Relaxed structures from a DFT study of a free-standing (111) film of 3 cation layers cut from polar orthorhombic (Pca21) ZrO2; polar axis c, with 1 × (OH⁻ added on the positive face and H⁺ added on the negative face) per 46 Å² cell

They can include metastable forms, forms that only their symmetry keeps from distorting, and reference structures, such as a clean host or a free molecule. Many lattices were held, and may come from another functional. Learned potentials proposed many of the starting structures, and made any amorphous part.

A film (2 H, 25 O and 12 Zr atoms), relaxed in r2SCAN+rVV10:
39
Lattice="7.1749 0 0 3.5716 6.3778 0 0 0 24" pbc="T T F"
H 5.72 5.334 7.007
O 5.718 4.57 7.596
O 0.782 0.329 8.081
O 8.768 5.732 8.086
O 3.682 2.514 8.263
Zr 3.656 4.893 8.75
Zr 5.284 1.277 8.992
Zr 1.862 1.725 9.032
O 6.934 2.58 9.013
Zr 7.234 4.639 9.12
O 3.382 0.282 9.666
O 9.145 3.75 9.779
O 5.068 4.655 10.116
O 6.423 0.001 10.255
O 4.694 2.016 10.946
O 1.633 1.444 11.066
O 7.274 4.612 11.321
Zr 3.507 0.433 11.798
Zr 5.392 3.666 11.926
Zr 8.861 3.392 12.023
Zr 7.219 0.223 12.074
O 3.379 4.473 12.233
O 6.985 2.263 12.631
O 5.497 5.784 12.771
O 5.201 0.08 12.876
O 2.959 1.994 13.175
O 5.219 3.489 14.024
O 8.203 4.046 13.956
O 7.288 0.298 14.348
Zr 7.061 2.408 14.841
Zr 8.953 5.784 14.816
Zr 5.2 5.33 14.871
Zr 3.467 2.303 15.088
O 3.349 0.001 15.171
O 5.332 1.419 15.606
O 3.317 4.451 15.587
O 1.603 2.091 15.82
O 6.314 3.957 16.225
H 6.813 4.242 16.993

A film (2 H, 25 O and 12 Zr atoms), relaxed in r2SCAN+rVV10:
39
Lattice="7.1749 0 0 3.5716 6.3778 0 0 0 24.1" pbc="T T F"
H 5.73 5.333 7.008
O 5.73 4.571 7.599
O 0.787 0.327 8.09
O 8.775 5.731 8.093
O 3.692 2.515 8.274
Zr 3.664 4.889 8.756
Zr 5.295 1.274 8.999
Zr 1.87 1.724 9.039
O 6.943 2.58 9.018
Zr 7.241 4.64 9.126
O 3.391 0.282 9.675
O 9.151 3.75 9.787
O 5.08 4.651 10.116
O 10.003 6.376 10.263
O 4.714 2.009 10.955
O 1.639 1.444 11.069
O 7.281 4.613 11.334
Zr 3.516 0.432 11.808
Zr 5.399 3.666 11.93
Zr 8.87 3.391 12.027
Zr 7.219 0.224 12.085
O 3.385 4.473 12.229
O 7.003 2.264 12.649
O 5.494 5.79 12.774
O 5.208 0.08 12.899
O 2.971 2.003 13.165
O 5.231 3.495 14.014
O 8.225 4.044 13.983
O 7.284 0.287 14.368
Zr 7.078 2.411 14.85
Zr 8.953 5.78 14.849
Zr 5.21 5.331 14.876
O 3.371 0.016 15.119
Zr 3.475 2.296 15.083
O 3.356 4.438 15.617
O 5.349 1.449 15.655
O 1.624 2.051 15.813
O 6.427 4.018 16.236
H 6.138 3.693 17.092

A film (2 H, 25 O and 12 Zr atoms), relaxed in r2SCAN+rVV10:
39
Lattice="7.1749 0 0 3.5716 6.3778 0 0 0 24.1" pbc="T T F"
H 8.712 3.76 6.979
O 8.137 3.313 7.609
O 0.96 0.101 8.208
O 8.797 5.839 8.254
O 3.638 2.601 8.428
Zr 1.735 1.757 9.024
Zr 3.475 4.957 9.042
Zr 5.131 1.356 9.198
Zr 7.329 4.566 9.291
O 6.823 2.495 9.391
O 3.36 0.248 9.789
O 5.179 4.515 10.033
O 9.102 3.783 10.058
O 9.981 6.373 10.422
O 4.593 2.022 11.141
O 1.594 1.443 11.162
O 7.253 4.636 11.488
Zr 3.44 0.427 11.911
Zr 5.385 3.69 12.019
Zr 7.191 0.27 12.242
Zr 8.849 3.37 12.184
O 3.388 4.476 12.298
O 6.944 2.288 12.768
O 5.444 5.786 12.885
O 5.162 0.089 13.013
O 2.872 1.987 13.334
O 5.18 3.49 14.135
O 8.17 4.052 14.111
O 7.254 0.315 14.487
Zr 8.899 5.805 14.944
Zr 7.018 2.424 14.989
Zr 5.151 5.316 14.998
Zr 3.411 2.309 15.233
O 3.296 0.003 15.307
O 5.283 1.433 15.743
O 3.28 4.46 15.71
O 1.553 2.11 15.983
O 6.253 3.962 16.364
H 6.758 4.265 17.121
